Relaxed structures from a DFT study of the reaction H2S → SH* + H* (dissociative adsorption) on bare amorphous InGaZnO4

They can include metastable forms, forms that only their symmetry keeps from distorting, and reference structures, such as a clean host or a free molecule. Many lattices were held, and may come from another functional. Learned potentials proposed many of the starting structures, and made any amorphous part.

A slab (12 Ga, 8 H, 12 In, 51 O, 1 S and 12 Zn atoms), relaxed in r2SCAN+rVV10 with the first 49 atoms held:
96
Lattice="10.829 0 0 0.3179 10.7511 0 0 0 27.5" pbc="T T F"
H 6.159 1.301 6.038
H 9.985 6.903 6
O 6.706 1.677 6.732
H 1.831 8.44 6.737
O 10.09 6.826 6.95
O 8.868 9.608 7.05
H 6.772 5.285 7.134
O 2.513 8.651 7.381
H 3.297 10.146 7.561
Zn 3.717 7.121 7.902
Zn 6.086 3.032 8.03
O 6.423 4.947 7.963
O 2.601 5.678 8.016
In 7.698 0.346 8.124
Zn 0.766 6.134 8.088
Ga 9.493 8.29 8.071
O 3.888 10.652 8.162
O 5.386 7.717 8.442
O 4.489 2.702 9.114
O 0.259 7.92 9.051
O 1.716 3.176 9.243
Zn 1.709 9.127 9.236
Ga 4.83 9.322 9.173
O 7.258 2.042 9.269
In 2.622 1.39 9.402
H 9.552 5.044 9.396
O 10.501 5.272 9.447
O 6.345 10.305 9.376
O 8.415 7.617 9.45
In 3.377 4.463 9.578
In 6.727 6.307 9.645
O 9.246 10.389 9.787
O 0.994 0.127 9.881
O 3.435 8.629 10.243
In 5.629 1.426 10.6
O 8.09 4.944 10.619
O 4.987 5.459 10.582
Ga 10.218 0.599 10.681
O 9.913 2.411 10.734
Zn 8.079 2.971 10.749
In 10.23 7.105 10.838
In 7.68 9.351 10.783
In 0.573 3.853 10.89
O 3.678 0.929 11.12
O 2.184 5.177 11.183
Zn 4.381 7.154 11.381
O 6.287 7.765 11.385
O 6.467 2.804 11.964
Zn 2.419 8.977 11.968
O 0.597 8.462 11.914
O 6.557 0.054 12.03
O 10.435 5.535 12.206
O 8.805 8.284 12.234
Zn 5.681 4.548 12.296
O 1.507 2.458 12.422
Ga 8.699 4.989 12.425
O 9.96 0.31 12.51
Ga 2.937 1.26 12.819
O 3.235 7.315 12.929
Ga 7.087 7.502 13.107
Ga 10.23 9.275 13.07
In 2.36 5.394 13.237
O 7.154 5.655 13.186
O 9.026 3.405 13.308
O 2.887 10.24 13.299
In 10.663 1.999 13.65
O 4.264 4.578 13.618
In 6.467 1.216 13.678
O 4.391 1.681 13.901
O 5.742 8.371 14.279
Zn 3.801 8.456 14.431
O 8.275 7.824 14.621
O 1.224 4.672 14.815
O 10.684 9.611 14.811
Ga 4.708 3.286 14.865
O 1.416 1.48 15.008
O 6.561 2.923 14.952
Zn 1.847 10.366 14.984
Ga 8.317 3.375 15.054
O 7.55 10.705 15.294
O 9.414 1.939 15.4
Ga 7.032 9 15.419
O 2.504 8.765 15.801
Zn 9.142 0.121 15.9
O 8.907 4.935 15.877
Ga 8.714 6.769 16.021
In 1.976 3.041 16.233
Ga 10.848 5.069 16.214
Zn 0.694 8.467 16.347
O 3.928 3.328 16.466
O 10.478 6.864 16.533
O 7.415 7.862 16.975
O 0.563 3.865 17.413
S 10.26 9.875 17.845
H 7.454 8.116 17.904
H 10.785 0.134 18.114

A slab (12 Ga, 8 H, 12 In, 51 O, 1 S and 12 Zn atoms), relaxed in r2SCAN+rVV10 with the first 49 atoms held:
96
Lattice="10.829 0 0 0.3179 10.7511 0 0 0 27.5" pbc="T T F"
H 6.159 1.301 6.038
H 9.985 6.903 6
O 6.706 1.677 6.732
H 1.831 8.44 6.737
O 10.09 6.826 6.95
O 8.868 9.608 7.05
H 6.772 5.285 7.134
O 2.513 8.651 7.381
H 3.297 10.146 7.561
Zn 3.717 7.121 7.902
Zn 6.086 3.032 8.03
O 6.423 4.947 7.963
O 2.601 5.678 8.016
In 7.698 0.346 8.124
Zn 0.766 6.134 8.088
Ga 9.493 8.29 8.071
O 3.888 10.652 8.162
O 5.386 7.717 8.442
O 4.489 2.702 9.114
O 0.259 7.92 9.051
O 1.716 3.176 9.243
Zn 1.709 9.127 9.236
Ga 4.83 9.322 9.173
O 7.258 2.042 9.269
In 2.622 1.39 9.402
H 9.552 5.044 9.396
O 10.501 5.272 9.447
O 6.345 10.305 9.376
O 8.415 7.617 9.45
In 3.377 4.463 9.578
In 6.727 6.307 9.645
O 9.246 10.389 9.787
O 0.994 0.127 9.881
O 3.435 8.629 10.243
In 5.629 1.426 10.6
O 8.09 4.944 10.619
O 4.987 5.459 10.582
Ga 10.218 0.599 10.681
O 9.913 2.411 10.734
Zn 8.079 2.971 10.749
In 10.23 7.105 10.838
In 7.68 9.351 10.783
In 0.573 3.853 10.89
O 3.678 0.929 11.12
O 2.184 5.177 11.183
Zn 4.381 7.154 11.381
O 6.287 7.765 11.385
O 6.467 2.804 11.964
Zn 2.419 8.977 11.968
O 6.567 0.069 12.001
O 0.614 8.409 12.004
O 10.443 5.521 12.201
O 8.837 8.274 12.171
Zn 5.705 4.569 12.308
O 1.519 2.47 12.416
Ga 8.696 5.011 12.43
O 9.987 0.283 12.548
Ga 2.939 1.267 12.809
O 3.223 7.312 12.917
Ga 10.196 9.229 13.097
In 2.362 5.388 13.229
O 7.16 5.686 13.184
Ga 7.128 7.555 13.156
O 9.014 3.407 13.296
O 2.89 10.246 13.303
In 10.671 2.059 13.631
O 4.261 4.566 13.622
In 6.429 1.194 13.665
O 4.369 1.663 13.921
O 5.779 8.397 14.232
Zn 3.901 8.52 14.303
O 8.352 7.949 14.576
O 1.228 4.726 14.837
O 6.549 2.91 14.945
Ga 4.701 3.281 14.87
O 10.732 9.599 14.882
O 1.405 1.518 15.011
Ga 8.293 3.404 15.045
Zn 1.859 10.42 14.988
O 7.499 10.657 15.198
Zn 9.032 0.116 15.408
O 9.418 1.96 15.398
Ga 6.877 8.953 15.65
O 2.559 8.766 15.713
O 8.87 4.991 15.806
Zn 0.863 8.06 15.864
Ga 8.59 6.868 16.067
Ga 10.746 5.066 16.184
In 1.948 3.09 16.263
H 4.478 0.392 16.401
O 3.918 3.208 16.472
O 10.455 6.882 16.49
H 3.93 9.398 16.778
O 7.376 7.817 17.011
S 5.078 10.058 17.154
O 0.492 3.882 17.389

A slab (12 Ga, 8 H, 12 In, 51 O, 1 S and 12 Zn atoms), relaxed in r2SCAN+rVV10 with the first 49 atoms held:
96
Lattice="10.829 0 0 0.3179 10.7511 0 0 0 27.5" pbc="T T F"
H 6.159 1.301 6.038
H 9.985 6.903 6
O 6.706 1.677 6.732
H 1.831 8.44 6.737
O 10.09 6.826 6.95
O 8.868 9.608 7.05
H 6.772 5.285 7.134
O 2.513 8.651 7.381
H 3.297 10.146 7.561
Zn 3.717 7.121 7.902
Zn 6.086 3.032 8.03
O 6.423 4.947 7.963
O 2.601 5.678 8.016
In 7.698 0.346 8.124
Zn 0.766 6.134 8.088
Ga 9.493 8.29 8.071
O 3.888 10.652 8.162
O 5.386 7.717 8.442
O 4.489 2.702 9.114
O 0.259 7.92 9.051
O 1.716 3.176 9.243
Zn 1.709 9.127 9.236
Ga 4.83 9.322 9.173
O 7.258 2.042 9.269
In 2.622 1.39 9.402
H 9.552 5.044 9.396
O 10.501 5.272 9.447
O 6.345 10.305 9.376
O 8.415 7.617 9.45
In 3.377 4.463 9.578
In 6.727 6.307 9.645
O 9.246 10.389 9.787
O 0.994 0.127 9.881
O 3.435 8.629 10.243
In 5.629 1.426 10.6
O 8.09 4.944 10.619
O 4.987 5.459 10.582
Ga 10.218 0.599 10.681
O 9.913 2.411 10.734
Zn 8.079 2.971 10.749
In 10.23 7.105 10.838
In 7.68 9.351 10.783
In 0.573 3.853 10.89
O 3.678 0.929 11.12
O 2.184 5.177 11.183
Zn 4.381 7.154 11.381
O 6.287 7.765 11.385
O 6.467 2.804 11.964
Zn 2.419 8.977 11.968
O 6.56 0.065 12.007
O 0.614 8.413 11.997
O 10.443 5.524 12.199
O 8.836 8.278 12.179
Zn 5.709 4.567 12.299
O 1.514 2.467 12.412
Ga 8.697 5.011 12.429
O 9.989 0.287 12.547
Ga 2.935 1.271 12.808
O 3.218 7.314 12.915
Ga 10.202 9.235 13.09
In 2.366 5.385 13.229
O 7.161 5.685 13.183
Ga 7.125 7.552 13.157
O 9.02 3.411 13.297
O 2.889 10.246 13.306
In 10.672 2.06 13.634
O 4.267 4.575 13.607
In 6.401 1.176 13.682
O 4.353 1.683 13.924
O 5.77 8.386 14.238
Zn 3.894 8.524 14.296
O 8.337 7.938 14.588
O 1.218 4.713 14.821
O 6.547 2.904 14.94
Ga 4.705 3.3 14.869
O 10.725 9.598 14.88
O 1.407 1.524 15.015
Ga 8.29 3.393 15.04
Zn 1.86 10.429 14.994
O 7.471 10.636 15.214
Zn 9.005 0.103 15.404
O 9.408 1.942 15.39
O 2.554 8.77 15.714
Ga 6.868 8.926 15.661
O 8.871 4.975 15.811
Zn 0.855 8.06 15.855
Ga 8.599 6.85 16.067
Ga 10.75 5.05 16.176
In 1.966 3.095 16.257
O 3.921 3.341 16.467
O 10.463 6.868 16.483
H 3.884 9.249 16.786
O 7.396 7.794 17.029
S 5.055 9.773 17.309
O 0.497 3.87 17.384
H 5.344 8.659 18.006

A slab (12 Ga, 8 H, 12 In, 51 O, 1 S and 12 Zn atoms), relaxed in r2SCAN+rVV10 with the first 49 atoms held:
96
Lattice="10.829 0 0 0.3179 10.7511 0 0 0 27.5" pbc="T T F"
H 6.159 1.301 6.038
H 9.985 6.903 6
O 6.706 1.677 6.732
H 1.831 8.44 6.737
O 10.09 6.826 6.95
O 8.868 9.608 7.05
H 6.772 5.285 7.134
O 2.513 8.651 7.381
H 3.297 10.146 7.561
Zn 3.717 7.121 7.902
Zn 6.086 3.032 8.03
O 6.423 4.947 7.963
O 2.601 5.678 8.016
In 7.698 0.346 8.124
Zn 0.766 6.134 8.088
Ga 9.493 8.29 8.071
O 3.888 10.652 8.162
O 5.386 7.717 8.442
O 4.489 2.702 9.114
O 0.259 7.92 9.051
O 1.716 3.176 9.243
Zn 1.709 9.127 9.236
Ga 4.83 9.322 9.173
O 7.258 2.042 9.269
In 2.622 1.39 9.402
H 9.552 5.044 9.396
O 10.501 5.272 9.447
O 6.345 10.305 9.376
O 8.415 7.617 9.45
In 3.377 4.463 9.578
In 6.727 6.307 9.645
O 9.246 10.389 9.787
O 0.994 0.127 9.881
O 3.435 8.629 10.243
In 5.629 1.426 10.6
O 8.09 4.944 10.619
O 4.987 5.459 10.582
Ga 10.218 0.599 10.681
O 9.913 2.411 10.734
Zn 8.079 2.971 10.749
In 10.23 7.105 10.838
In 7.68 9.351 10.783
In 0.573 3.853 10.89
O 3.678 0.929 11.12
O 2.184 5.177 11.183
Zn 4.381 7.154 11.381
O 6.287 7.765 11.385
O 6.467 2.804 11.964
Zn 2.419 8.977 11.968
O 6.568 0.069 12.001
O 0.614 8.411 11.995
O 10.44 5.522 12.201
O 8.835 8.276 12.178
Zn 5.699 4.567 12.307
O 1.515 2.474 12.419
Ga 8.693 5.011 12.429
O 9.982 0.287 12.545
Ga 2.932 1.263 12.808
O 3.224 7.309 12.917
Ga 10.203 9.233 13.091
In 2.36 5.39 13.229
O 7.152 5.68 13.18
Ga 7.117 7.547 13.151
O 9.013 3.411 13.3
O 2.872 10.252 13.3
In 10.667 2.054 13.631
O 4.256 4.561 13.625
In 6.424 1.196 13.663
O 4.362 1.658 13.925
O 5.764 8.392 14.232
Zn 3.884 8.492 14.341
O 8.326 7.927 14.582
O 1.221 4.726 14.834
Ga 4.695 3.277 14.873
O 10.711 9.595 14.879
O 1.394 1.512 15.016
O 6.543 2.906 14.953
Ga 8.287 3.408 15.046
Zn 1.868 10.415 15.007
O 7.493 10.657 15.196
Zn 9.028 0.118 15.404
O 9.41 1.962 15.4
Ga 6.888 8.944 15.626
O 2.537 8.756 15.696
O 8.856 4.993 15.82
Zn 0.855 8.052 15.858
Ga 8.585 6.873 16.088
Ga 10.739 5.067 16.181
H 4.41 0.359 16.342
In 1.939 3.09 16.256
O 3.91 3.195 16.475
O 10.446 6.881 16.497
O 7.395 7.865 17.031
S 5.015 10.053 17.135
O 0.485 3.883 17.386
H 6.016 10.732 17.724

A slab (12 Ga, 8 H, 12 In, 51 O, 1 S and 12 Zn atoms), relaxed in r2SCAN+rVV10 with the first 49 atoms held:
96
Lattice="10.829 0 0 0.3179 10.7511 0 0 0 27.5" pbc="T T F"
H 6.159 1.301 6.038
H 9.985 6.903 6
O 6.706 1.677 6.732
H 1.832 8.44 6.737
O 10.09 6.826 6.95
O 8.868 9.608 7.05
H 6.772 5.285 7.134
O 2.513 8.651 7.381
H 3.297 10.146 7.561
Zn 3.717 7.121 7.902
Zn 6.086 3.032 8.03
O 6.423 4.947 7.963
O 2.601 5.678 8.016
In 7.698 0.346 8.124
Zn 0.766 6.134 8.088
Ga 9.493 8.29 8.071
O 3.888 10.652 8.162
O 5.386 7.717 8.442
O 4.489 2.702 9.114
O 0.259 7.92 9.051
O 1.716 3.176 9.243
Zn 1.709 9.127 9.236
Ga 4.83 9.322 9.173
O 7.258 2.042 9.269
In 2.622 1.39 9.402
H 9.552 5.044 9.396
O 10.501 5.272 9.447
O 8.415 7.617 9.45
O 6.345 10.305 9.376
In 3.377 4.463 9.578
In 6.727 6.307 9.645
O 9.246 10.39 9.787
O 0.994 0.127 9.881
O 3.435 8.628 10.243
In 5.629 1.426 10.6
O 8.09 4.944 10.619
O 4.987 5.459 10.582
Ga 10.218 0.599 10.681
O 9.913 2.411 10.734
Zn 8.079 2.971 10.749
In 10.23 7.105 10.838
In 7.68 9.351 10.783
In 0.573 3.853 10.89
O 3.678 0.929 11.12
O 2.184 5.177 11.183
Zn 4.381 7.154 11.381
O 6.286 7.765 11.385
O 6.467 2.804 11.964
Zn 2.419 8.978 11.968
O 6.556 0.059 12.018
O 0.607 8.41 12.008
O 10.45 5.537 12.204
O 8.821 8.286 12.193
Zn 5.688 4.548 12.289
O 1.511 2.468 12.442
Ga 8.695 5.034 12.411
O 9.985 0.269 12.525
Ga 2.934 1.253 12.809
O 3.242 7.311 12.924
Ga 7.124 7.525 13.13
Ga 10.198 9.239 13.12
O 9.015 3.434 13.246
In 2.353 5.397 13.232
O 7.139 5.665 13.172
O 2.891 10.24 13.302
In 10.637 2.008 13.609
O 4.245 4.56 13.598
In 6.432 1.141 13.713
O 4.361 1.658 13.925
O 5.82 8.421 14.264
Zn 3.918 8.477 14.36
O 8.388 7.8 14.569
Ga 4.696 3.282 14.849
O 6.527 2.888 14.942
O 1.229 4.705 14.856
O 10.685 9.566 14.903
O 1.336 1.446 15.042
Ga 8.257 3.414 14.965
Zn 1.873 10.355 15.007
O 9.352 1.971 15.291
O 7.565 10.638 15.272
Ga 7.096 8.893 15.547
O 2.526 8.686 15.676
Zn 9.108 0.142 15.791
Zn 0.822 8.004 15.823
O 8.833 4.937 15.851
Ga 8.62 6.804 16.127
In 1.976 3.038 16.185
Ga 10.718 4.958 16.178
O 3.908 3.348 16.453
O 10.48 6.777 16.535
O 7.467 7.885 17.034
O 0.373 3.622 17.294
H 10.378 1.904 17.606
S 10.121 0.581 17.95
H 9.01 0.867 18.648

A slab (12 Ga, 8 H, 12 In, 51 O, 1 S and 12 Zn atoms), relaxed in r2SCAN+rVV10 with the first 49 atoms held:
96
Lattice="10.829 0 0 0.3179 10.7511 0 0 0 27.5" pbc="T T F"
H 6.159 1.301 6.038
H 9.985 6.903 6
O 6.706 1.677 6.732
H 1.831 8.44 6.737
O 10.09 6.826 6.95
O 8.868 9.608 7.05
H 6.772 5.285 7.134
O 2.513 8.651 7.381
H 3.297 10.146 7.561
Zn 3.717 7.121 7.902
Zn 6.086 3.032 8.03
O 6.423 4.947 7.963
O 2.601 5.678 8.016
In 7.698 0.346 8.124
Zn 0.766 6.134 8.088
Ga 9.493 8.29 8.071
O 3.888 10.652 8.162
O 5.386 7.717 8.442
O 4.489 2.702 9.114
O 0.259 7.92 9.051
O 1.716 3.176 9.243
Zn 1.709 9.127 9.236
Ga 4.83 9.322 9.173
O 7.258 2.042 9.269
In 2.622 1.39 9.402
H 9.552 5.044 9.396
O 10.501 5.272 9.447
O 6.345 10.305 9.376
O 8.415 7.617 9.45
In 3.377 4.463 9.578
In 6.727 6.307 9.645
O 9.246 10.389 9.787
O 0.994 0.127 9.881
O 3.435 8.629 10.243
In 5.629 1.426 10.6
O 8.09 4.944 10.619
O 4.987 5.459 10.582
Ga 10.218 0.599 10.681
O 9.913 2.411 10.734
Zn 8.079 2.971 10.749
In 10.23 7.105 10.838
In 7.68 9.351 10.783
In 0.573 3.853 10.89
O 3.678 0.929 11.12
O 2.184 5.177 11.183
Zn 4.381 7.154 11.381
O 6.287 7.765 11.385
O 6.467 2.804 11.964
Zn 2.419 8.977 11.968
O 6.542 0.062 12.011
O 0.598 8.43 11.972
O 10.427 5.492 12.202
O 8.822 8.264 12.171
Zn 5.678 4.556 12.289
O 1.491 2.471 12.437
Ga 8.69 4.975 12.435
O 9.913 0.289 12.511
Ga 2.922 1.27 12.785
O 3.262 7.353 12.936
Ga 7.102 7.519 13.14
Ga 10.18 9.229 13.11
In 2.363 5.463 13.222
O 7.146 5.645 13.183
O 2.833 10.285 13.276
O 8.999 3.368 13.385
In 10.608 1.976 13.589
O 4.246 4.594 13.6
In 6.41 1.184 13.683
O 4.339 1.694 13.912
O 5.775 8.445 14.265
O 8.351 7.872 14.548
Zn 3.861 8.459 14.475
O 1.242 4.768 14.809
O 10.656 9.662 14.825
Ga 4.661 3.31 14.853
Zn 1.798 10.353 14.94
O 6.499 2.919 14.961
O 1.188 1.468 15.058
Ga 8.186 3.526 15.078
O 7.605 10.726 15.212
Ga 7.068 8.99 15.502
O 9.32 2.101 15.692
O 8.811 5.082 15.799
O 2.489 8.767 15.756
Zn 9.094 0.081 15.961
In 1.91 3.082 16.127
Ga 10.727 5.135 16.074
Ga 8.632 6.95 16.153
H 9.985 2.54 16.329
O 3.836 3.354 16.44
Zn 0.693 8.484 16.381
O 10.473 6.887 16.541
O 0.178 3.618 17.047
O 7.464 8.04 17.019
H 0.231 0.208 17.884
S 10.425 10.01 17.874

A slab (12 Ga, 8 H, 12 In, 51 O, 1 S and 12 Zn atoms), relaxed in r2SCAN+rVV10 with the first 49 atoms held:
96
Lattice="10.829 0 0 0.3179 10.7511 0 0 0 27.5" pbc="T T F"
H 6.159 1.301 6.038
H 9.985 6.903 6
O 6.706 1.677 6.732
H 1.831 8.44 6.737
O 10.09 6.826 6.95
O 8.868 9.608 7.05
H 6.772 5.285 7.134
O 2.513 8.651 7.381
H 3.297 10.146 7.561
Zn 3.717 7.121 7.902
Zn 6.086 3.032 8.03
O 6.423 4.947 7.963
O 2.601 5.678 8.016
In 7.698 0.346 8.124
Zn 0.766 6.134 8.088
Ga 9.493 8.29 8.071
O 3.888 10.652 8.162
O 5.386 7.717 8.442
O 4.489 2.702 9.114
O 0.259 7.92 9.051
O 1.716 3.176 9.243
Zn 1.709 9.127 9.236
Ga 4.83 9.322 9.173
O 7.258 2.042 9.269
In 2.622 1.39 9.402
H 9.552 5.044 9.396
O 10.501 5.272 9.447
O 6.345 10.305 9.376
O 8.415 7.617 9.45
In 3.377 4.463 9.578
In 6.727 6.307 9.645
O 9.246 10.389 9.787
O 0.994 0.127 9.881
O 3.435 8.629 10.243
In 5.629 1.426 10.6
O 8.09 4.944 10.619
O 4.987 5.459 10.582
Ga 10.218 0.599 10.681
O 9.913 2.411 10.734
Zn 8.079 2.971 10.749
In 10.23 7.105 10.838
In 7.68 9.351 10.783
In 0.573 3.853 10.89
O 3.678 0.929 11.12
O 2.184 5.177 11.183
Zn 4.381 7.154 11.381
O 6.287 7.765 11.385
O 6.467 2.804 11.964
Zn 2.419 8.977 11.968
O 6.556 0.058 12.013
O 0.614 8.437 11.961
O 10.439 5.527 12.196
O 8.83 8.289 12.184
Zn 5.705 4.559 12.292
O 1.514 2.421 12.382
Ga 8.699 5.001 12.427
O 9.991 0.291 12.522
Ga 2.962 1.277 12.832
O 3.257 7.338 12.953
Ga 7.15 7.529 13.131
Ga 10.207 9.251 13.087
In 2.38 5.402 13.235
O 7.153 5.673 13.174
O 9.014 3.401 13.285
O 2.963 10.201 13.343
In 10.668 2.035 13.625
O 4.268 4.553 13.598
In 6.502 1.187 13.683
O 4.419 1.656 13.908
Zn 3.989 8.628 14.226
O 5.866 8.446 14.288
O 8.421 7.82 14.561
O 1.22 4.664 14.779
O 10.766 9.637 14.809
O 1.491 1.515 14.945
O 6.581 2.905 14.948
Ga 4.734 3.275 14.855
Zn 1.762 10.406 14.891
Ga 8.324 3.404 15.046
O 7.631 10.687 15.237
O 9.47 1.994 15.394
Ga 7.179 8.947 15.533
O 8.904 4.96 15.844
O 2.528 8.776 15.831
Zn 9.114 0.221 15.956
Ga 8.64 6.803 16.121
In 1.989 3.076 16.226
Ga 10.818 5.072 16.167
O 3.944 3.329 16.45
Zn 0.439 8.533 16.385
O 10.481 6.848 16.527
H 3.009 8.892 16.661
O 7.518 7.934 17.028
O 0.554 3.878 17.372
S 10.283 10.029 17.882
H 9.247 9.165 18.02

A slab (12 Ga, 8 H, 12 In, 51 O, 1 S and 12 Zn atoms), relaxed in r2SCAN+rVV10 with the first 49 atoms held:
96
Lattice="10.829 0 0 0.3179 10.7511 0 0 0 27.5" pbc="T T F"
H 6.159 1.301 6.038
H 9.985 6.903 6
O 6.706 1.677 6.732
H 1.832 8.44 6.737
O 10.09 6.826 6.95
O 8.868 9.608 7.05
H 6.772 5.285 7.134
O 2.513 8.651 7.381
H 3.297 10.146 7.561
Zn 3.717 7.121 7.902
Zn 6.086 3.032 8.03
O 6.423 4.947 7.963
O 2.601 5.678 8.016
In 7.698 0.346 8.124
Zn 0.766 6.134 8.088
Ga 9.493 8.29 8.071
O 3.888 10.652 8.162
O 5.386 7.717 8.442
O 4.489 2.702 9.114
O 0.259 7.92 9.051
O 1.716 3.176 9.243
Zn 1.709 9.127 9.236
Ga 4.83 9.322 9.173
O 7.258 2.042 9.269
In 2.622 1.39 9.402
H 9.552 5.044 9.396
O 10.501 5.272 9.447
O 8.415 7.617 9.45
O 6.345 10.305 9.376
In 3.377 4.463 9.578
In 6.727 6.307 9.645
O 9.246 10.39 9.787
O 0.994 0.127 9.881
O 3.435 8.628 10.243
In 5.629 1.426 10.6
O 8.09 4.944 10.619
O 4.987 5.459 10.582
Ga 10.218 0.599 10.681
O 9.913 2.411 10.734
Zn 8.079 2.971 10.749
In 10.23 7.105 10.838
In 7.68 9.351 10.783
In 0.573 3.853 10.89
O 3.678 0.929 11.12
O 2.184 5.177 11.183
Zn 4.381 7.154 11.381
O 6.286 7.765 11.385
O 6.467 2.804 11.964
Zn 2.419 8.978 11.968
O 6.539 0.06 12.012
O 0.598 8.435 11.966
O 10.427 5.495 12.202
O 8.821 8.266 12.175
Zn 5.681 4.555 12.289
O 1.493 2.468 12.431
Ga 8.69 4.978 12.433
O 9.913 0.293 12.51
Ga 2.922 1.267 12.786
O 3.263 7.351 12.938
Ga 7.099 7.52 13.142
Ga 10.183 9.234 13.106
In 2.367 5.458 13.224
O 7.147 5.646 13.184
O 2.84 10.28 13.276
O 8.998 3.367 13.374
In 10.614 1.982 13.588
O 4.251 4.592 13.602
In 6.407 1.18 13.685
O 4.338 1.692 13.915
O 5.778 8.437 14.282
Zn 3.861 8.452 14.481
O 8.35 7.866 14.552
O 1.245 4.743 14.802
O 10.661 9.663 14.819
Ga 4.658 3.307 14.855
Zn 1.803 10.347 14.938
O 6.498 2.916 14.961
O 1.194 1.46 15.05
Ga 8.185 3.522 15.066
O 7.605 10.725 15.214
Ga 7.08 8.988 15.51
O 9.328 2.102 15.678
O 8.815 5.074 15.79
O 2.482 8.757 15.755
Zn 9.103 0.089 15.95
In 1.91 3.058 16.144
Ga 10.735 5.12 16.065
Ga 8.644 6.937 16.145
H 9.987 2.539 16.325
O 3.835 3.35 16.443
Zn 0.683 8.485 16.386
O 10.482 6.871 16.539
O 0.174 3.609 17.045
O 7.499 8.044 17.033
S 10.397 10.005 17.867
H 9.364 9.165 18.093
